Relaxed crystal structures

Ba3Sb2S7 (P1), relaxed in r2SCAN+rVV10:
{"group": "P1", "cell": {"a": 9.445, "b": 9.493, "c": 9.536, "alpha": 44.1, "beta": 43.91, "gamma": 43.04}, "sites": [["Ba", "1a", 0, 0, 0], ["Ba", "1a", 0.2442, 0.2123, 0.1908], ["Ba", "1a", 0.8447, 0.812, 0.7749], ["Sb", "1a", 0.4596, 0.4289, 0.3618], ["Sb", "1a", 0.6478, 0.6158, 0.5806], ["S", "1a", 0.4508, 0.3686, 0.1713], ["S", "1a", 0.3567, 0.817, 0.1575], ["S", "1a", 0.217, 0.3337, 0.7403], ["S", "1a", 0.8457, 0.1872, 0.2996], ["S", "1a", 0.7117, 0.2351, 0.7602], ["S", "1a", 0.8187, 0.6924, 0.1984], ["S", "1a", 0.2517, 0.8252, 0.6566]]}
